Relaxed structures from a DFT study of interstitial H in C (Fd-3m)

They can include metastable forms and reference structures, such as a clean host or a free molecule. Learned potentials proposed many of the starting structures, and made any amorphous part.

The perfect supercell (C256), relaxed in HSEsol:
256
Lattice="-7.0689 7.0689 7.0689 7.0689 -7.0689 7.0689 7.0689 7.0689 -7.0689" pbc="T T T"
C 6.185 6.185 -6.185
C 7.068 5.302 -5.301
C 5.301 7.069 -5.301
C 6.185 4.418 -4.418
C 4.417 6.185 -4.418
C 3.534 3.534 -3.534
C 7.068 3.534 -3.534
C 5.301 5.302 -3.534
C 3.534 7.069 -3.534
C 2.65 2.651 -2.651
C 6.185 2.651 -2.651
C 9.719 2.651 -2.651
C 4.417 4.418 -2.651
C 7.952 4.418 -2.651
C 2.65 6.185 -2.651
C 6.185 6.185 -2.651
C 4.417 7.952 -2.651
C 2.65 9.72 -2.651
C 3.534 1.767 -1.767
C 7.068 1.767 -1.767
C 10.603 1.767 -1.767
C 1.767 3.534 -1.767
C 5.301 3.534 -1.767
C 8.836 3.534 -1.767
C 3.534 5.302 -1.767
C 7.068 5.302 -1.767
C 1.767 7.069 -1.767
C 5.301 7.069 -1.767
C 3.534 8.836 -1.767
C 1.767 10.603 -1.767
C 2.65 0.884 -0.883
C 6.185 0.884 -0.883
C 9.719 0.884 -0.883
C 0.883 2.651 -0.883
C 4.417 2.651 -0.883
C 7.952 2.651 -0.883
C 2.65 4.418 -0.883
C 6.185 4.418 -0.883
C 0.883 6.185 -0.883
C 4.417 6.185 -0.883
C 2.65 7.952 -0.883
C 0.883 9.72 -0.883
C -0.001 0 0
C 3.534 0 0
C 7.068 0 0
C 10.603 0 0
C 1.767 1.767 0
C 5.301 1.767 0
C 8.836 1.767 0
C -0.001 3.534 0
C 3.534 3.534 0
C 7.068 3.534 0
C 1.767 5.302 0
C 5.301 5.302 0
C -0.001 7.069 0
C 3.534 7.069 0
C 1.767 8.836 0
C -0.001 10.603 0
C 2.65 -0.884 0.884
C 6.185 -0.884 0.884
C 9.719 -0.884 0.884
C 0.883 0.884 0.884
C 4.417 0.884 0.884
C 7.952 0.884 0.884
C 11.486 0.884 0.884
C -0.884 2.651 0.884
C 2.65 2.651 0.884
C 6.185 2.651 0.884
C 9.719 2.651 0.884
C 0.883 4.418 0.884
C 4.417 4.418 0.884
C 7.952 4.418 0.884
C -0.884 6.185 0.884
C 2.65 6.185 0.884
C 6.185 6.185 0.884
C 0.883 7.952 0.884
C 4.417 7.952 0.884
C -0.884 9.72 0.884
C 2.65 9.72 0.884
C 0.883 11.487 0.884
C 3.534 -1.767 1.767
C 7.068 -1.767 1.767
C 10.603 -1.767 1.767
C 1.767 0 1.767
C 5.301 0 1.767
C 8.836 0 1.767
C -0.001 1.767 1.767
C 3.534 1.767 1.767
C 7.068 1.767 1.767
C 10.603 1.767 1.767
C -1.768 3.534 1.767
C 1.767 3.534 1.767
C 5.301 3.534 1.767
C 8.836 3.534 1.767
C -0.001 5.302 1.767
C 3.534 5.302 1.767
C 7.068 5.302 1.767
C -1.768 7.069 1.767
C 1.767 7.069 1.767
C 5.301 7.069 1.767
C -0.001 8.836 1.767
C 3.534 8.836 1.767
C -1.768 10.603 1.767
C 1.767 10.603 1.767
C 2.65 -2.651 2.651
C 6.185 -2.651 2.651
C 9.719 -2.651 2.651
C 0.883 -0.884 2.651
C 4.417 -0.884 2.651
C 7.952 -0.884 2.651
C -0.884 0.884 2.651
C 2.65 0.884 2.651
C 6.185 0.884 2.651
C 9.719 0.884 2.651
C -2.651 2.651 2.651
C 0.883 2.651 2.651
C 4.417 2.651 2.651
C 7.952 2.651 2.651
C -0.884 4.418 2.651
C 2.65 4.418 2.651
C 6.185 4.418 2.651
C -2.651 6.185 2.651
C 0.883 6.185 2.651
C 4.417 6.185 2.651
C -0.884 7.952 2.651
C 2.65 7.952 2.651
C -2.651 9.72 2.651
C 0.883 9.72 2.651
C 3.534 -3.534 3.535
C 7.068 -3.534 3.535
C 1.767 -1.767 3.535
C 5.301 -1.767 3.535
C 8.836 -1.767 3.535
C -0.001 0 3.535
C 3.534 0 3.535
C 7.068 0 3.535
C -1.768 1.767 3.535
C 1.767 1.767 3.535
C 5.301 1.767 3.535
C 8.836 1.767 3.535
C -3.535 3.534 3.535
C -0.001 3.534 3.535
C 3.534 3.534 3.535
C 7.068 3.534 3.535
C -1.768 5.302 3.535
C 1.767 5.302 3.535
C 5.301 5.302 3.535
C -3.535 7.069 3.535
C -0.001 7.069 3.535
C 3.534 7.069 3.535
C -1.768 8.836 3.535
C 1.767 8.836 3.535
C 6.185 -4.418 4.418
C 4.417 -2.651 4.418
C 7.952 -2.651 4.418
C 2.65 -0.884 4.418
C 6.185 -0.884 4.418
C 0.883 0.884 4.418
C 4.417 0.884 4.418
C 7.952 0.884 4.418
C -0.884 2.651 4.418
C 2.65 2.651 4.418
C 6.185 2.651 4.418
C -2.651 4.418 4.418
C 0.883 4.418 4.418
C 4.417 4.418 4.418
C 7.952 4.418 4.418
C -4.419 6.185 4.418
C -0.884 6.185 4.418
C 2.65 6.185 4.418
C 6.185 6.185 4.418
C -2.651 7.952 4.418
C 0.883 7.952 4.418
C 4.417 7.952 4.418
C 7.068 -5.302 5.302
C 5.301 -3.534 5.302
C 3.534 -1.767 5.302
C 7.068 -1.767 5.302
C 1.767 0 5.302
C 5.301 0 5.302
C -0.001 1.767 5.302
C 3.534 1.767 5.302
C 7.068 1.767 5.302
C -1.768 3.534 5.302
C 1.767 3.534 5.302
C 5.301 3.534 5.302
C -3.535 5.302 5.302
C -0.001 5.302 5.302
C 3.534 5.302 5.302
C 7.068 5.302 5.302
C -5.302 7.069 5.302
C -1.768 7.069 5.302
C 1.767 7.069 5.302
C 5.301 7.069 5.302
C 6.185 -6.185 6.186
C 4.417 -4.418 6.186
C 2.65 -2.651 6.186
C 6.185 -2.651 6.186
C 0.883 -0.884 6.186
C 4.417 -0.884 6.186
C -0.884 0.884 6.186
C 2.65 0.884 6.186
C 6.185 0.884 6.186
C -2.651 2.651 6.186
C 0.883 2.651 6.186
C 4.417 2.651 6.186
C -4.419 4.418 6.186
C -0.884 4.418 6.186
C 2.65 4.418 6.186
C 6.185 4.418 6.186
C -6.186 6.185 6.186
C -2.651 6.185 6.186
C 0.883 6.185 6.186
C 4.417 6.185 6.186
C 5.301 -5.302 7.069
C 3.534 -3.534 7.069
C 1.767 -1.767 7.069
C 5.301 -1.767 7.069
C -0.001 0 7.069
C 3.534 0 7.069
C -1.768 1.767 7.069
C 1.767 1.767 7.069
C 5.301 1.767 7.069
C -3.535 3.534 7.069
C -0.001 3.534 7.069
C 3.534 3.534 7.069
C -5.302 5.302 7.069
C -1.768 5.302 7.069
C 1.767 5.302 7.069
C 5.301 5.302 7.069
C 4.417 -2.651 7.953
C 2.65 -0.884 7.953
C 0.883 0.884 7.953
C 4.417 0.884 7.953
C -0.884 2.651 7.953
C 2.65 2.651 7.953
C -2.651 4.418 7.953
C 0.883 4.418 7.953
C 4.417 4.418 7.953
C 3.534 -1.767 8.836
C 1.767 0 8.836
C -0.001 1.767 8.836
C 3.534 1.767 8.836
C -1.768 3.534 8.836
C 1.767 3.534 8.836
C 2.65 -2.651 9.72
C 0.883 -0.884 9.72
C -0.884 0.884 9.72
C 2.65 0.884 9.72
C -2.651 2.651 9.72
C 0.883 2.651 9.72
C 1.767 -1.767 10.604
C -0.001 0 10.604
C -1.768 1.767 10.604
C 1.767 1.767 10.604
C 0.883 0.884 11.487

A periodic cell (C256H, charge +1), relaxed in HSEsol:
257
Lattice="-7.0689 7.0689 7.0689 7.0689 -7.0689 7.0689 7.0689 7.0689 -7.0689" pbc="T T T"
C 6.185 6.186 -6.183
C 7.07 5.302 -5.3
C 5.301 7.069 -5.3
C 6.187 4.42 -4.417
C 4.418 6.186 -4.417
C 3.535 3.536 -3.535
C 7.07 3.535 -3.534
C 5.302 5.302 -3.534
C 3.534 7.069 -3.533
C 2.651 2.65 -2.65
C 9.719 2.651 -2.65
C 7.953 4.418 -2.651
C 6.185 6.185 -2.651
C 4.418 7.953 -2.651
C 6.187 2.652 -2.65
C 4.418 4.419 -2.65
C 2.651 6.185 -2.65
C 2.65 9.718 -2.65
C 3.534 1.766 -1.767
C 7.068 1.767 -1.767
C 10.601 1.768 -1.766
C 1.766 3.533 -1.768
C 5.301 3.534 -1.767
C 8.835 3.534 -1.767
C 3.535 5.301 -1.767
C 7.068 5.301 -1.769
C 1.768 7.068 -1.767
C 5.302 7.069 -1.768
C 3.535 8.835 -1.766
C 1.768 10.598 -1.762
C 2.651 0.884 -0.881
C 6.185 0.883 -0.883
C 9.718 0.883 -0.882
C 13.251 0.883 -0.879
C 7.952 2.65 -0.883
C 0.883 2.65 -0.883
C 4.418 2.651 -0.883
C 2.651 4.417 -0.884
C 6.185 4.418 -0.883
C 9.72 4.416 -0.884
C 0.884 6.184 -0.884
C 4.418 6.186 -0.883
C 2.651 7.952 -0.883
C 0.883 9.717 -0.88
C 0.882 13.252 -0.878
C -0.001 0 0.003
C 3.534 -0.001 0.001
C 7.068 0 0
C 10.599 0 0.004
C 1.766 1.767 0.001
C 5.3 1.765 0
C 8.835 1.766 0.001
C -0.001 3.534 0
C 3.533 3.534 -0.001
C 7.066 3.531 0
C 10.603 3.533 0.001
C 1.767 5.301 0
C 5.302 5.301 0
C 8.831 5.299 -0.003
C 0.001 7.068 0
C 3.534 7.068 0
C 1.768 8.835 0.001
C 0.001 10.601 0.003
C 2.651 -0.884 0.885
C 6.185 -0.884 0.883
C 9.718 -0.883 0.886
C 0.883 0.884 0.885
C 4.417 0.882 0.884
C 7.952 0.883 0.884
C 11.486 0.883 0.885
C 6.183 2.647 0.884
C 9.72 2.649 0.884
C -0.884 2.651 0.884
C 2.65 2.65 0.884
C 0.883 4.417 0.883
C 4.416 4.417 0.884
C 7.952 4.41 0.885
C -0.882 6.185 0.883
C 2.65 6.185 0.883
C 6.185 6.187 0.888
C 0.884 7.952 0.884
C 4.416 7.953 0.883
C -0.881 9.72 0.885
C 2.651 9.719 0.884
C 0.884 11.486 0.886
C 3.534 -1.768 1.768
C 7.068 -1.766 1.767
C 10.603 -1.766 1.768
C 1.767 -0.001 1.768
C 5.301 -0.001 1.767
C 8.835 0 1.769
C -0.001 1.767 1.768
C 3.532 1.765 1.767
C 7.068 1.765 1.767
C 10.603 1.766 1.769
C -1.767 3.534 1.768
C 1.766 3.534 1.767
C 5.293 3.525 1.767
C 8.835 3.53 1.768
C 0 5.301 1.767
C 3.532 5.3 1.767
C 7.046 5.271 1.77
C -1.763 7.07 1.766
C 1.767 7.069 1.767
C 5.296 7.067 1.769
C 0.001 8.836 1.768
C 3.533 8.836 1.768
C -1.763 10.608 1.767
C 1.767 10.603 1.768
C 0.883 2.651 2.65
C -0.883 4.418 2.65
C 9.721 4.413 2.649
C 0.883 6.186 2.65
C 2.651 -2.651 2.651
C 6.185 -2.65 2.651
C 9.721 -2.649 2.652
C 0.884 -0.884 2.651
C 4.418 -0.884 2.65
C 7.952 -0.884 2.652
C -0.884 0.884 2.651
C 2.65 0.882 2.65
C 6.185 0.882 2.651
C 9.719 0.883 2.652
C 4.413 2.646 2.651
C 7.951 2.646 2.652
C -2.651 2.65 2.651
C 2.649 4.417 2.65
C 6.166 4.398 2.659
C 7.863 6.07 2.745
C -2.647 6.185 2.65
C 4.412 6.183 2.653
C 6.174 7.949 2.655
C -0.882 7.953 2.651
C 2.649 7.953 2.651
C -2.642 9.728 2.651
C 0.884 9.72 2.652
C 3.534 -3.535 3.535
C 7.068 -3.533 3.535
C 1.767 -1.768 3.534
C 5.301 -1.768 3.534
C 8.836 -1.767 3.535
C -0.001 0 3.534
C 3.535 -0.001 3.533
C 7.069 -0.001 3.535
C -1.768 1.767 3.534
C 1.766 1.767 3.532
C 5.301 1.764 3.533
C 8.836 1.765 3.536
C -3.533 3.533 3.536
C 0 3.535 3.533
C 3.531 3.532 3.533
C 7.065 3.525 3.538
C -1.766 5.301 3.535
C 1.766 5.303 3.533
C 5.288 5.294 3.54
C -3.527 7.069 3.534
C 0 7.069 3.534
C 3.531 7.069 3.536
C -1.764 8.838 3.535
C 1.767 8.836 3.535
C 5.298 8.838 3.538
C 8.848 5.287 3.552
C 7.024 7.056 3.587
C 6.185 -4.418 4.419
C 4.418 -2.652 4.418
C 7.953 -2.651 4.418
C 2.652 -0.884 4.416
C 6.186 -0.885 4.417
C 0.883 0.884 4.415
C 4.419 0.882 4.415
C 7.953 0.882 4.419
C 6.183 2.645 4.421
C -0.885 2.652 4.416
C 2.649 2.652 4.415
C -2.65 4.418 4.418
C 0.883 4.422 4.414
C 4.41 4.413 4.421
C 7.946 4.406 4.431
C -4.416 6.19 4.422
C -0.883 6.186 4.418
C 2.648 6.186 4.418
C 6.157 6.172 4.446
C -2.648 7.954 4.419
C 0.883 7.953 4.418
C 4.413 7.952 4.421
C 7.066 -5.302 5.305
C 5.301 -3.534 5.303
C 3.534 -1.767 5.301
C 7.069 -1.768 5.302
C 1.769 0.001 5.297
C 5.304 0 5.299
C 0 1.77 5.298
C 3.538 1.769 5.295
C 7.07 1.764 5.303
C -1.767 3.535 5.302
C 1.767 3.541 5.295
C 5.3 3.533 5.303
C -3.533 5.301 5.303
C 0 5.303 5.301
C 3.53 5.303 5.303
C 7.063 5.296 5.314
C -5.302 7.067 5.307
C -1.767 7.069 5.302
C 1.766 7.069 5.302
C 5.288 7.068 5.315
C 4.417 -4.419 6.186
C 6.186 -2.652 6.185
C 0.885 -0.884 6.18
C 4.423 -0.885 6.18
C -0.884 0.886 6.182
C 2.656 0.889 6.174
C 6.187 0.882 6.185
C -2.651 2.651 6.185
C 0.884 2.664 6.172
C 4.419 2.651 6.184
C -4.418 4.418 6.187
C -0.885 4.42 6.184
C 2.649 4.421 6.184
C 6.182 4.414 6.192
C -2.651 6.186 6.186
C 0.882 6.186 6.185
C 4.41 6.185 6.193
C 1.78 1.795 7.041
C 5.3 -5.301 7.071
C 5.303 -1.767 7.068
C 0.006 0.001 7.061
C 3.546 0.006 7.056
C -1.768 1.767 7.068
C 5.306 1.769 7.066
C -3.534 3.534 7.07
C 0 3.538 7.066
C 3.538 3.541 7.066
C -5.302 5.3 7.072
C -1.768 5.302 7.069
C 1.766 5.304 7.069
C 5.3 5.303 7.073
C 2.665 -0.896 7.935
C 0.896 0.928 7.9
C 4.427 0.887 7.949
C -0.886 2.654 7.949
C 2.658 2.664 7.947
C 4.419 -2.653 7.951
C -2.651 4.418 7.952
C 0.883 4.421 7.952
C 4.42 4.421 7.954
C 1.882 0.089 8.743
C 3.539 -1.769 8.838
C 0.003 1.778 8.833
C 3.554 1.786 8.829
C -1.768 3.535 8.837
C 1.769 3.54 8.834
H 0.854 0.029 9.277
C 2.681 0.906 9.718
C -2.652 2.651 9.72
C 0.885 2.656 9.718
C 1.765 1.767 10.6
C 0.882 0.877 11.495

A periodic cell (C256H, net moment 1 μB), relaxed in HSEsol:
257
Lattice="-7.0689 7.0689 7.0689 7.0689 -7.0689 7.0689 7.0689 7.0689 -7.0689" pbc="T T T"
C 7.066 7.069 -7.065
C 6.184 6.187 -6.181
C 7.071 5.305 -5.299
C 5.3 7.071 -5.299
C 6.191 4.425 -4.416
C 4.418 6.187 -4.415
C 3.538 3.538 -3.535
C 7.07 3.537 -3.532
C 5.303 5.304 -3.532
C 3.534 7.069 -3.532
C 6.186 2.653 -2.649
C 9.719 2.653 -2.648
C 4.419 4.42 -2.649
C 7.953 4.42 -2.648
C 2.652 6.185 -2.649
C 6.186 6.187 -2.648
C 4.419 7.953 -2.648
C 2.648 9.716 -2.646
C 7.068 1.769 -1.765
C 10.6 1.769 -1.765
C 5.302 3.536 -1.765
C 8.835 3.538 -1.764
C 3.535 5.302 -1.765
C 7.07 5.304 -1.765
C 1.768 7.067 -1.766
C 5.304 7.069 -1.764
C 3.535 8.834 -1.765
C 1.763 10.581 -1.744
C 6.182 0.884 -0.885
C 9.716 0.886 -0.881
C 13.248 0.882 -0.879
C 4.416 2.65 -0.885
C 7.951 2.654 -0.88
C 2.65 4.416 -0.885
C 6.186 4.42 -0.88
C 0.885 6.183 -0.884
C 4.42 6.185 -0.88
C 2.652 7.95 -0.881
C 0.884 9.706 -0.87
C 2.648 11.482 -0.879
C 0.878 13.25 -0.877
C 7.066 0 -0.001
C 10.595 0.002 0.008
C 1.764 1.765 -0.002
C 5.299 1.765 -0.001
C 8.833 1.769 0.002
C 3.531 3.533 -0.001
C 7.068 3.538 0.006
C 1.767 5.3 -0.001
C 5.304 5.302 0.006
C 0.002 7.067 0
C 3.535 7.067 0.002
C 1.768 8.829 0.008
C 0.001 10.6 0.008
C 1.766 12.368 0.003
C 2.65 -0.885 0.884
C 9.715 -0.881 0.888
C 0.881 0.883 0.884
C 4.414 0.881 0.882
C 7.95 0.884 0.884
C 11.483 0.886 0.887
C 2.647 2.648 0.882
C 6.18 2.647 0.885
C 9.716 2.653 0.886
C 0.882 4.417 0.882
C 4.413 4.414 0.885
C 7.949 4.423 0.9
C -0.882 6.185 0.882
C 2.65 6.184 0.884
C 6.189 6.183 0.9
C 0.885 7.949 0.888
C 4.419 7.95 0.886
C -0.878 9.723 0.886
C 2.652 9.717 0.887
C 0.884 11.487 0.887
C 7.068 -1.767 1.766
C 10.602 -1.764 1.77
C 1.765 -0.001 1.767
C 5.3 -0.002 1.766
C 8.834 0 1.769
C -0.003 1.768 1.767
C 3.526 1.76 1.766
C 7.066 1.764 1.768
C 10.6 1.769 1.77
C 1.764 3.534 1.766
C 5.278 3.512 1.771
C 8.831 3.534 1.772
C -0.001 5.302 1.766
C 3.53 5.3 1.768
C 7.017 5.251 1.8
C -1.763 7.073 1.764
C 1.766 7.068 1.769
C 5.3 7.065 1.772
C 0.002 8.836 1.77
C 3.535 8.834 1.769
C -1.755 10.617 1.769
C 1.768 10.602 1.77
C 4.418 -0.886 2.649
C 2.646 0.88 2.649
C 6.184 0.88 2.649
C 4.404 2.638 2.65
C 0.88 2.652 2.649
C -0.887 4.42 2.649
C 2.646 4.418 2.649
C -2.629 9.743 2.648
C 2.652 -2.652 2.652
C 9.721 -2.648 2.651
C 0.884 -0.882 2.652
C 7.953 -0.884 2.65
C -0.886 0.886 2.652
C 9.718 0.884 2.653
C 7.947 2.645 2.655
C 11.482 2.654 2.652
C 6.141 4.375 2.66
C 9.703 4.423 2.654
C 0.882 6.187 2.65
C 4.411 6.181 2.655
C 6.189 7.937 2.654
C -0.882 7.955 2.651
C 2.65 7.952 2.653
C 0.885 9.721 2.653
C 4.42 9.716 2.652
C 7.743 5.977 2.859
C 3.535 -3.536 3.535
C 1.768 -1.767 3.535
C 5.303 -1.769 3.532
C 8.837 -1.767 3.535
C -0.001 0.002 3.535
C 3.534 -0.002 3.532
C 7.071 -0.002 3.531
C -1.77 1.769 3.535
C 1.764 1.768 3.532
C 5.297 1.76 3.533
C 8.835 1.764 3.537
C -0.003 3.537 3.532
C 3.526 3.531 3.533
C 7.055 3.512 3.547
C 10.597 3.538 3.535
C -1.77 5.304 3.533
C 1.764 5.305 3.531
C 5.278 5.289 3.547
C -0.001 7.071 3.535
C 3.53 7.069 3.537
C -1.764 8.841 3.534
C 1.767 8.837 3.537
C 5.304 8.831 3.535
C 8.802 5.251 3.586
C 7.017 7.036 3.586
C 4.419 -2.653 4.416
C 7.953 -2.653 4.417
C 2.652 -0.884 4.416
C 6.191 -0.885 4.411
C 0.882 0.886 4.416
C 4.42 0.881 4.411
C 7.953 0.88 4.419
C 6.179 2.638 4.424
C -0.887 2.653 4.416
C 2.647 2.654 4.411
C -2.655 4.42 4.417
C 0.881 4.425 4.411
C 4.404 4.413 4.424
C -0.887 6.187 4.417
C 2.646 6.187 4.419
C -2.655 7.953 4.413
C 0.882 7.954 4.42
C 4.413 7.951 4.423
C 7.943 4.375 4.462
C 6.141 6.177 4.462
C 5.302 -3.536 5.301
C 8.835 -3.537 5.299
C 3.538 -1.766 5.298
C 7.07 -1.769 5.3
C 1.77 0.004 5.296
C 5.314 -0.001 5.289
C 0 1.772 5.298
C 3.539 1.773 5.29
C 7.07 1.76 5.305
C -1.77 3.536 5.301
C 1.765 3.548 5.289
C 5.298 3.532 5.305
C -3.541 5.302 5.299
C -0.003 5.304 5.3
C 3.526 5.304 5.305
C 7.055 5.289 5.324
C -1.771 7.069 5.299
C 1.764 7.071 5.303
C 5.278 7.066 5.325
C -3.537 8.834 5.299
C 4.416 -4.416 6.187
C 7.951 -4.422 6.183
C 6.186 -2.653 6.184
C 2.65 -2.646 6.189
C 0.887 -0.879 6.185
C 4.44 -0.88 6.163
C -0.88 0.884 6.189
C 2.662 0.896 6.164
C 6.191 0.881 6.182
C -2.65 2.65 6.187
C 0.886 2.674 6.163
C 4.42 2.653 6.183
C -0.887 4.42 6.184
C 2.647 4.425 6.182
C 6.179 4.413 6.198
C -2.656 6.185 6.183
C 0.88 6.187 6.185
C 4.404 6.187 6.199
C -4.422 7.95 6.184
C 3.576 0.009 7.026
C 1.775 1.81 7.026
C 5.299 -5.3 7.071
C 3.531 -3.531 7.071
C 7.068 -3.536 7.067
C 1.769 -1.751 7.074
C 5.304 -1.766 7.065
C 0.015 0.003 7.074
C -1.765 1.765 7.071
C 5.313 1.773 7.064
C -3.534 3.533 7.071
C 0 3.538 7.065
C 3.539 3.547 7.064
C -1.77 5.302 7.067
C 1.764 5.305 7.069
C 5.297 5.304 7.076
C -3.538 7.067 7.067
C 2.701 -0.851 7.902
C 0.915 0.935 7.902
C 4.439 0.896 7.941
C 2.662 2.673 7.941
C 6.182 -4.416 7.953
C 4.414 -2.646 7.953
C -0.88 2.648 7.953
C -2.65 4.416 7.953
C 0.882 4.421 7.951
C 4.42 4.425 7.955
C -0.886 6.185 7.951
C 1.974 0.208 8.628
C 5.298 -3.531 8.836
C 3.529 -1.751 8.834
C 0.015 1.763 8.834
C 3.576 1.81 8.828
C -1.765 3.532 8.836
C 1.77 3.54 8.832
C -3.534 5.3 8.836
H 1.324 -0.442 9.279
C 4.417 -0.879 9.716
C 2.701 0.935 9.688
C 0.887 2.651 9.716
C -0.883 4.416 9.718
C 3.529 0.003 10.588
C 1.769 1.763 10.588
C 0.001 3.532 10.601
C 2.634 -0.886 11.483
C 0.88 0.868 11.483
C -0.883 2.647 11.486
C 2.65 2.648 11.482
C 1.762 -0.004 12.371
C -0.001 1.762 12.368
